Relaxed point defects in ScIH2 (P21/c)

Each is one defect in a periodic cell, named by the atoms that it adds and removes. Nearby atoms may have rearranged, and its site needn't be the most stable one. Unless it was free, the lattice is the bulk crystal's, which may come from another functional.

One Sc vacancy (H32I16Sc15, net moment 1 μB), relaxed in r2SCAN:
63
Lattice="0 11.1389 0 -7.4391 -5.5694 -6.6515 -9.1015 16.7083 6.6376" pbc="T T T"
H -7.82 -2.129 -5.924
H -6.775 -0.249 -5.896
Sc -7.863 1.475 -5.89
H -7.839 3.441 -5.893
Sc -7.837 7.033 -5.878
H -6.762 5.305 -5.828
I -9.943 -0.211 -4.469
Sc -7.163 -1.286 -4.277
H -7.28 0.703 -4.167
H -8.422 2.536 -4.215
Sc -7.297 4.263 -4.163
H -7.373 6.205 -4.132
H -8.189 8.156 -4.096
Sc -8.234 1.427 -2.606
H -8.298 4.85 -2.588
Sc -8.435 6.812 -2.591
H -7.179 3.054 -2.494
I -5.523 5.597 -1.956
H -7.31 8.367 -1.872
I -5.941 10.891 -1.894
I -13.824 11.182 -1.925
I -13.879 16.777 -1.95
I -10.525 13.974 -1.521
I -2.286 2.831 -1.425
I -10.692 8.06 -1.394
I -2.293 8.4 -1.376
H -9.49 11.134 -1.283
H -7.568 8.036 -1.178
H -8.809 10.942 -0.985
H -8.654 5.877 -0.858
Sc -7.73 4.124 -0.797
H -7.836 13.163 -0.789
H -8.742 8.993 0.701
H -8.737 14.63 0.741
H -7.872 11.02 0.79
H -7.642 16.443 0.846
Sc -8.764 18.227 0.782
Sc -8.837 12.671 0.863
I -14.151 13.852 1.345
I -6.005 13.846 1.411
I -14.214 19.4 1.394
I -6.054 8.164 1.519
I -11.051 11.134 1.819
I -2.654 11.101 1.802
I -10.967 16.621 1.894
Sc -8.259 9.827 2.347
H -8.29 11.833 2.533
H -9.318 13.707 2.476
Sc -8.206 15.417 2.498
H -8.253 17.362 2.52
H -9.349 19.229 2.454
H -9.193 21.634 4.008
H -8.082 14.193 4.148
H -9.14 16.06 4.08
Sc -9.154 18.05 4.078
H -8.123 19.782 4.104
Sc -9.178 23.608 4.105
Sc -8.647 20.821 5.716
Sc -8.603 15.261 5.803
H -9.671 16.985 5.777
H -8.605 18.851 5.824
H -9.73 22.55 5.775
H -8.619 24.416 5.838
